Relaxed structures: amorphous In66Ge24Sn10 oxide

A learned potential made each cell by melting and quenching, and DFT then relaxed it at 0 K.

A cell of the glass, with its volume free (Ge9In24O62Sn4), relaxed in r2SCAN+rVV10:
99
Lattice="11.0059 0 0 0 11.0059 0 0 0 11.0059" pbc="T T T"
In 3.309 8.629 0.004
O 7.218 9.103 0.034
In 2.9 5.201 0.109
O 9.976 0.114 0.21
In 6.302 7.22 0.228
Sn 1.105 10.942 0.167
O 1.206 2.016 0.38
O 1.28 8.96 0.39
O 4.736 1.405 0.61
In 10.026 2.515 0.761
O 9.94 4.699 0.823
O 7.344 0.895 0.992
Ge 6.223 2.39 1.027
O 8.042 6.462 0.996
Sn 8.425 10.182 1.034
O 4.688 6.256 1.077
In 0.136 7.494 1.264
O 7.914 3.267 1.373
O 1.678 6.179 1.594
O 4.53 9.106 1.642
In 2.959 1.952 1.8
O 3.651 3.95 1.852
Ge 8.273 4.993 1.879
O 9.695 8.762 1.92
O 1.782 0.157 2.023
O 9.933 1.704 2.633
O 5.928 2.314 2.846
O 6.765 5.067 2.947
Sn 4.81 5.339 2.876
In 7.873 1.458 3.115
O 8.163 10.367 3.089
O 1.044 3.814 3.169
Ge 1.555 5.45 3.233
Ge 4.279 8.728 3.316
O 9.202 4.908 3.414
Ge 9.43 9.225 3.643
O 5.252 7.258 3.709
O 3.312 1.195 3.761
O 2.626 8.871 3.83
O 0.491 6.714 3.935
O 3.125 5.726 3.989
In 1.615 10.965 4.121
In 10.372 3.053 4.181
O 10.932 9.649 4.316
O 8.573 7.946 4.422
O 5.294 9.679 4.476
In 4.645 2.371 4.647
O 8.276 2.408 4.828
O 5.304 4.347 4.86
In 7.476 4.283 4.898
O 0.735 1.688 5.179
In 9.787 6.303 5.213
In 6.62 7.7 5.284
In 1.446 8.131 5.482
O 3.057 3.396 5.776
O 10.007 4.338 5.785
O 5.726 1.006 5.909
O 7.756 6.069 5.986
O 1.745 10.155 6.107
Ge 5.351 10.3 6.124
In 3.881 5.304 6.156
Ge 1.72 2.465 6.397
O 2.626 6.835 6.645
O 10.764 7.512 6.584
O 6.778 9.377 6.66
O 5.332 6.849 6.801
O 7.392 3.645 7.188
O 9.042 1.398 7.317
O 4.168 9.936 7.354
In 6.988 1.613 7.504
O 0.734 3.376 7.521
In 9.579 3.428 7.606
O 2.555 1.527 7.657
In 6.865 5.527 7.898
Sn 2.254 10.597 7.999
In 3.861 7.735 8.12
O 4.906 4.619 8.175
In 10.922 8.046 8.54
O 1.882 8.72 8.528
O 5.167 1.749 8.65
O 9.264 5.16 8.778
In 7.281 9.007 8.791
O 9.354 9.352 8.766
In 9.537 0.419 9.038
O 7.156 0.107 9.083
O 0.664 0.292 9.151
O 6.943 7.013 9.244
Ge 4.82 3.314 9.347
In 1.3 2.692 9.396
O 10.006 2.513 9.682
O 5.035 8.938 9.685
O 3.253 6.85 9.926
In 5.165 0.068 10.043
O 3.225 3.401 10.039
O 0.961 4.711 10.055
O 2.998 10.723 10.107
Ge 10.305 5.28 10.174
O 10.523 7.038 10.331
O 6.027 3.569 10.65

A cell of the glass, with its volume free (Ge9In26O65Sn4), relaxed in r2SCAN+rVV10:
104
Lattice="10.95 0 0 0 10.95 0 0 0 10.95" pbc="T T T"
Ge 5.58 5.731 0.28
O 10.138 6.765 0.285
In 3.814 10.188 0.264
O 3.237 3.021 0.355
In 1.092 7.893 0.45
O 0.444 3.746 0.498
O 7.011 6.694 0.475
O 8.661 9.946 0.565
O 5.22 0.85 0.744
O 8.432 4.08 0.872
O 0.032 0.722 1.034
In 2.239 4.772 1.153
O 4.276 5.692 1.445
O 2.472 0.531 1.536
In 9.821 2.617 1.539
In 8.651 6.044 1.714
O 4.039 8.998 1.932
O 1.76 6.61 2.133
O 8.115 1.318 2.195
In 4.086 2.091 2.159
O 0.828 9.076 2.157
Ge 1.039 10.813 2.469
In 8.771 10.166 2.657
O 2.593 3.496 2.83
O 5.913 3.159 2.867
In 3.704 7.153 2.851
O 10.212 5.518 3.037
O 8.965 8.038 3.058
O 7.233 6.159 3.318
Ge 7.331 2.251 3.44
O 6.952 9.554 3.377
O 10.699 2.712 3.491
In 0.173 7.358 3.461
In 4.929 9.983 3.483
O 10.43 10.944 3.491
O 4.539 1.015 3.835
Ge 7.289 7.834 3.973
O 1.856 0.125 4.115
O 5.386 7.752 4.094
O 8.192 3.656 4.166
In 6.219 4.674 4.344
O 4.109 5.29 4.345
Ge 2.661 4.265 4.38
O 7.23 1.105 4.738
Sn 10.189 4.297 4.657
O 2.749 7.642 4.684
O 1.242 5.118 4.933
In 0.266 1.242 5.02
O 0.196 8.401 5.194
In 2.041 9.405 5.544
O 4.273 9.821 5.478
O 2.893 2.995 5.604
O 7.464 8.046 5.748
In 3.851 1.084 5.824
In 4.374 7.024 5.833
O 9.565 5.761 5.905
O 5.909 3.106 5.984
O 0.057 3.025 6.184
O 6.162 5.784 6.187
Ge 6.984 1.587 6.446
In 6.06 9.568 6.525
O 7.751 10.665 6.632
O 2.162 0.236 6.782
O 10.411 0.371 6.794
In 0.069 7.104 6.821
O 5.517 0.72 7.049
In 8.015 6.355 7.207
O 8.233 2.377 7.324
In 2.096 3.941 7.294
O 3.74 5.647 7.331
Ge 9.216 10.213 7.406
Sn 5.399 4.373 7.475
O 1.798 8.409 7.53
O 9.696 8.579 7.579
O 4.878 8.281 7.731
O 1.161 5.701 7.917
In 10.214 2.227 7.995
O 3.989 3.185 8.213
O 7.024 4.84 8.517
O 9.727 6.363 8.646
O 7.38 7.835 8.716
In 1.716 10.234 8.659
In 2.816 6.985 8.772
O 1.076 3.258 8.94
O 8.76 10.473 9.122
O 9.495 3.782 9.204
O 0.244 0.773 9.345
Ge 5.766 8.104 9.288
O 6.585 1.894 9.484
O 3.05 0.617 9.73
Sn 0.024 5.049 9.675
In 9.207 8.089 9.775
In 4.583 2.182 9.921
O 4.807 6.715 9.872
Sn 7.699 3.505 9.996
O 2.64 8.738 10.132
O 10.925 9.339 10.198
O 5.696 9.598 10.185
O 1.747 6.02 10.392
Ge 9.971 10.945 10.516
O 8.952 1.573 10.677
In 1.522 1.923 10.675
O 5.797 4.074 10.715
In 7.099 0.292 10.76

A cell of the glass, with its volume free (Ge9In24O60Sn3), relaxed in r2SCAN+rVV10:
96
Lattice="10.7568 0 0 0 10.7568 0 0 0 10.7568" pbc="T T T"
O 2.636 0.537 0.135
In 7.609 3.975 0.081
O 5.614 4.453 0.142
O 10.087 1.514 0.187
In 4.211 7.958 0.333
O 2.168 8.257 0.612
O 10.606 9.584 0.63
O 9.697 6.877 0.667
Ge 4.091 1.413 0.811
In 8.834 10.508 0.848
O 3.15 2.827 1.257
O 7.787 8.725 1.279
O 0.612 3.763 1.429
O 3.873 6.228 1.611
In 1.595 10.042 1.554
O 7.167 6.357 1.697
O 8.565 3.906 1.902
In 10.29 5.394 1.911
O 5.118 8.85 1.963
O 5.609 2.867 2.241
In 5.604 5.016 2.218
In 10.035 2.401 2.314
O 4.109 0.604 2.477
O 0.791 0.985 2.589
O 8.495 0.959 2.57
Ge 7.981 7.652 2.758
Ge 2.943 6.197 3.117
Ge 5.1 10.006 3.18
In 3.738 2.721 3.306
O 1.263 5.674 3.326
O 9.208 6.356 3.492
O 9.159 8.827 3.616
O 1.88 9.797 3.632
In 6.885 2.259 3.673
O 3.937 4.824 3.771
O 6.458 0.045 4.027
O 6.677 7.747 4.039
O 3.156 7.498 4.21
Ge 1.383 0.713 4.289
O 10.073 3.492 4.307
O 6.582 4.458 4.285
O 2.108 2.343 4.46
In 8.635 10.618 4.48
In 8.5 4.827 4.831
O 4.343 9.712 4.778
O 5.055 2.292 5.02
O 10.541 0.769 5.146
In 1.243 4.345 5.082
Ge 2.651 8.98 5.127
O 8.17 1.783 5.245
In 10.04 7.603 5.159
Ge 6.772 7.324 5.744
O 2.215 0.015 5.844
O 0.962 8.526 5.828
In 4.988 4.324 5.873
In 5.105 0.452 6.02
Ge 9.697 2.405 6.078
O 8.361 6.626 6.061
O 0.405 5.999 6.253
O 2.94 4.297 6.355
O 5.507 6.317 6.4
O 9.187 9.495 6.392
O 0.545 3.034 6.588
O 8.813 3.907 6.697
O 3.252 8.291 6.747
O 6.489 8.668 6.884
In 0.353 10.405 7.05
O 6.663 0.453 7.402
In 2.415 2.521 7.422
O 9.516 1.225 7.533
Sn 1.709 7.122 7.497
O 4.033 1.098 7.716
O 5.347 3.753 7.897
In 4.904 7.707 8.029
Sn 7.939 9.767 7.958
In 9.809 5.007 8.185
O 1.31 0.957 8.439
O 1.179 8.929 8.49
In 5.873 1.905 8.696
O 3.312 6.459 8.698
O 0.482 6.336 8.907
In 2.836 10.416 8.925
O 8.606 8.256 9.078
O 10.402 3.302 9.244
Ge 9.357 1.798 9.271
O 2.743 3.338 9.319
O 7.758 2.594 9.367
In 4.253 4.737 9.404
O 4.379 9.228 9.377
O 8.237 5.468 9.543
O 8.475 0.123 9.56
O 5.831 7.126 9.923
In 0.314 7.957 10.245
Sn 7.769 7.165 10.54
O 5.455 1.163 10.578
In 1.291 2.641 10.59

A cell of the glass, with its volume free (Ge9In24O62Sn4), relaxed in r2SCAN+rVV10:
99
Lattice="10.8728 0 0 0 10.8728 0 0 0 10.8728" pbc="T T T"
In 7.471 1.755 0.239
O 7.968 5.621 0.163
O 7.217 10.539 0.349
O 0.109 6.227 0.439
O 5.755 2.891 0.489
Ge 8.725 9.604 0.645
Sn 9.554 4.528 0.767
In 2.062 4.678 0.804
In 0.102 1.395 1.222
O 0.313 3.482 1.196
In 5.395 9.814 1.247
O 4.001 0.441 1.365
O 5.308 7.688 1.401
O 10.102 10.214 1.548
O 2.999 2.956 1.595
O 8.309 8.264 1.711
O 8.231 3.154 1.759
In 7.135 6.472 1.827
O 5.444 5.21 2.24
In 0.136 7.139 2.342
O 9.42 5.581 2.539
In 6.194 3.343 2.616
O 1.87 5.833 2.625
O 1.601 8.756 2.612
O 1.142 0.8 2.879
Sn 3.081 1.401 2.95
O 6.479 10.254 2.97
O 4.994 1.976 3.696
In 0.093 10.049 3.72
O 7.079 6.961 3.819
In 7.942 8.821 3.802
O 3.769 10.389 3.813
Ge 2.76 8.948 3.917
In 5.135 6.197 4.037
O 10.066 7.993 4.024
In 9.163 4.317 4.161
O 9.021 10.554 4.233
Ge 1.941 5.161 4.25
O 0.546 4.129 4.379
O 7.038 4.232 4.424
O 3.698 7.62 4.498
Sn 5.648 0.164 4.615
O 2.521 2.106 4.736
O 9.575 2.418 4.748
O 3.602 4.749 4.731
O 1.604 9.302 5.192
O 7.162 1.285 5.383
O 1.42 6.372 5.447
O 6.479 9.268 5.35
Ge 8.955 0.947 5.473
In 0.72 2.544 5.726
O 10.87 0.597 5.839
In 4.059 2.834 5.893
O 9.176 5.377 6.133
O 5.614 6.627 6.118
In 10.41 7.103 6.058
O 4.713 0.783 6.332
In 6.914 5.034 6.336
In 3.069 7.11 6.573
O 9.889 8.956 6.655
Ge 6.077 8.33 6.778
In 0.84 9.925 6.997
O 2.333 3.097 7.217
O 5.646 3.47 7.17
O 4.37 8.589 7.214
O 8.64 0.762 7.293
O 10.287 3.28 7.363
In 6.439 1.359 7.531
O 7.561 7.704 7.538
O 3.645 5.576 7.744
O 1.393 7.754 7.762
O 6.482 9.987 7.921
Ge 9.525 4.729 8.091
In 8.587 9.635 8.079
O 7.692 4.975 8.281
Ge 2.695 4.325 8.423
O 2.319 10.424 8.393
O 10.015 6.412 8.501
In 4.381 10.196 8.505
In 9.67 1.882 8.815
O 10.64 10.737 8.777
O 7.418 2.392 9.096
O 4.914 1.143 9.205
In 5.913 4.032 9.401
O 1.338 4.91 9.383
In 7.806 6.857 9.404
Sn 0.965 6.957 9.579
O 3.749 3.762 9.746
O 9.665 3.896 9.714
O 5.691 6.273 9.809
Ge 1.212 10.364 9.789
O 8.8 8.71 9.958
O 4.477 8.971 10.242
O 0.997 8.778 10.471
O 1.639 0.927 10.688
O 9.431 1.217 10.738
Ge 4.502 7.254 10.714
In 3.806 1.894 10.773
O 2.892 6.535 10.757

A cell of the glass, with its volume free (Ge9In26O65Sn4), relaxed in r2SCAN+rVV10:
104
Lattice="11.2202 0 0 0 11.2202 0 0 0 11.2202" pbc="T T T"
O 10.524 10.586 0.079
O 4.698 0.265 0.208
O 8.656 1.632 0.225
O 1.402 5.337 0.177
In 7.964 3.628 0.258
In 10.737 6.549 0.274
Ge 4.419 8.408 0.294
O 3.935 6.684 0.545
In 6.804 0.633 0.624
O 6.099 2.63 0.698
O 9.503 4.942 0.666
Ge 4.812 5.142 0.814
O 9.18 8.138 0.9
O 6.535 5.268 1.098
O 0.564 8.636 1.152
O 1.903 0.322 1.313
O 5.996 8.676 1.253
Ge 10.2 9.51 1.41
O 2.16 3.054 1.467
O 3.401 9.306 1.529
Ge 3.639 11.078 1.54
O 10.819 2.273 2.068
Ge 1.259 1.743 2.204
O 7.823 10.938 2.161
In 1.949 5.032 2.287
O 0.021 6.109 2.252
O 8.386 3.335 2.47
O 4.305 4.672 2.471
Sn 10.029 4.504 2.609
In 9.087 1.259 2.824
In 6.377 3.936 2.946
In 1.657 8.391 2.851
O 10.285 10.181 3.019
O 4.3 0.279 3.068
O 2.76 6.731 3.063
In 6.786 9.39 3.099
O 6.427 2.027 3.631
O 1.632 1.489 3.908
O 0.567 4.318 3.898
In 4.575 6.518 4.018
O 5.184 8.513 4.078
O 9.263 5.492 4.212
O 6.29 5.438 4.346
O 8.11 8.328 4.318
O 2.192 9.526 4.44
O 0.372 7.685 4.511
In 3.03 0.11 4.713
O 9.77 1.824 4.682
In 9.974 9.019 4.865
O 6.824 10.805 4.896
Ge 6.158 1.206 5.099
Sn 10.958 5.875 5.245
In 0.504 2.624 5.304
In 7.723 6.481 5.457
O 3.428 6.304 5.722
O 4.565 1.046 5.824
In 5.773 9.336 5.934
In 2.228 8.155 6.032
O 10.421 10.594 6.131
O 2.464 3.327 6.271
O 10.785 4.206 6.339
O 9.655 7.202 6.331
O 7.182 1.879 6.383
In 9.224 1.164 6.58
O 2.202 0.244 6.67
O 6.392 7.508 6.708
O 1.074 6.407 6.807
O 3.902 9.032 6.857
Sn 2.678 5.115 7.133
O 0.046 1.583 7.157
O 7.662 5.039 7.189
Ge 0.603 10.922 7.285
O 0.881 9.072 7.421
In 3.391 1.86 7.46
O 6.104 10.082 7.908
Sn 7.007 3.15 7.98
In 10.802 7.443 8.038
O 5.004 3.206 8.098
O 8.947 2.636 8.239
In 4.981 7.871 8.192
In 10.844 3.656 8.318
O 8.848 11.177 8.359
O 3.657 6.284 8.464
Ge 8.249 5.71 8.739
O 1.616 4.56 8.773
O 10.009 5.552 8.918
Ge 7.177 10.994 8.868
O 0.48 11.062 9.072
O 8.187 7.375 9.239
O 6.567 1.417 9.285
O 2.967 1.834 9.509
O 7.317 4.465 9.643
O 0.435 7.624 9.907
In 9.992 0.96 9.97
O 11.165 2.666 10.116
In 2.426 6.508 10.071
O 5.528 8.044 10.127
In 4.829 2.336 10.241
O 2.993 8.642 10.281
In 1.132 9.635 10.427
In 1.851 3.346 10.545
O 7.395 10.327 10.487
O 3.994 4.226 10.788
In 7.442 8.289 10.95

A cell of the glass, with its volume free (Ge9In24O62Sn4), relaxed in r2SCAN+rVV10:
99
Lattice="10.7797 0 0 0 10.7797 0 0 0 10.7797" pbc="T T T"
O 8.018 7.529 0.125
O 3.348 9.865 0.234
O 7.426 4.817 0.335
In 1.382 2.943 0.371
O 0.125 9.067 0.545
O 2.693 7.317 0.849
O 5.539 1.543 0.981
Sn 9.171 4.349 1.17
In 3.848 5.54 1.203
O 3.146 2.204 1.257
O 8.377 2.193 1.329
O 5.491 7.034 1.264
O 1.911 4.742 1.436
Ge 6.987 7.945 1.447
O 6.256 9.545 1.454
O 10.019 6.01 1.831
In 4.141 8.759 1.775
O 5.233 3.958 2.039
O 10.773 3.31 2.105
In 7.006 0.548 2.202
In 1.281 6.77 2.359
Ge 4.404 2.162 2.508
In 10.62 9.534 2.474
O 8.897 10.645 2.847
O 0.909 0.588 2.914
O 2.287 9.037 2.866
In 9.841 1.755 2.95
O 4.086 0.36 3.072
O 8.121 4.428 3.093
O 7.669 7.592 3.052
O 3.167 5.877 3.227
Ge 6.482 3.86 3.384
In 1.758 3.976 3.408
O 6.135 2.092 3.475
Ge 2.394 10.651 3.491
O 10.736 7.875 3.582
In 9.431 6.216 3.809
O 4.997 8.397 3.786
O 3.458 2.815 3.94
O 6.666 10.218 4.288
O 0.673 5.474 4.387
Ge 6.766 8.369 4.43
In 4.473 6.464 4.623
O 5.761 4.688 4.729
O 8.991 1.974 4.795
O 1.188 2.777 5.074
O 2.662 10.618 5.249
O 8.416 8.654 5.291
In 4.81 10.474 5.271
In 8.469 10.769 5.302
O 6.269 7.106 5.569
O 10.506 10.586 5.722
O 8.87 6.083 5.811
Sn 2.909 2.322 6.027
O 3.09 7.241 5.95
O 4.714 1.547 6.22
In 10.53 1.87 6.2
In 1.437 5.938 6.296
In 6.899 5.303 6.503
Ge 9.219 7.663 6.553
O 0.195 7.762 6.641
O 7.642 3.398 6.797
O 5.295 9.196 6.825
In 1.262 9.66 6.788
O 2.981 4.145 6.857
O 7.429 0.299 7.077
O 1.602 1.172 7.229
In 6.264 2.031 7.636
O 5.06 5.757 7.639
O 0.152 4.958 7.686
Sn 4.138 7.676 7.673
O 8.468 8.368 7.984
O 10.088 1.999 8.24
O 2.727 9.01 8.195
O 7.9 5.718 8.341
In 9.025 3.974 8.381
O 2.664 6.239 8.424
Sn 6.687 9.692 8.37
Ge 3.753 4.648 8.526
O 4.731 3.081 8.819
O 0.354 10.066 8.768
O 5.564 0.46 8.984
Ge 0.762 1.026 8.956
O 5.618 8.089 9.127
Ge 0.888 5.439 9.247
O 7.534 2.647 9.374
O 2.264 1.604 9.647
O 2.179 4.24 9.616
O 0.394 7.072 9.668
In 6.574 6.324 9.773
In 9.562 8.575 9.824
O 8.08 10.134 9.885
In 1.872 8.663 10.131
In 8.774 1.241 10.179
O 10.324 4.325 10.182
O 4.764 5.159 10.162
In 4.042 0.846 10.303
O 10.77 1.336 10.633
In 6.004 3.352 10.663
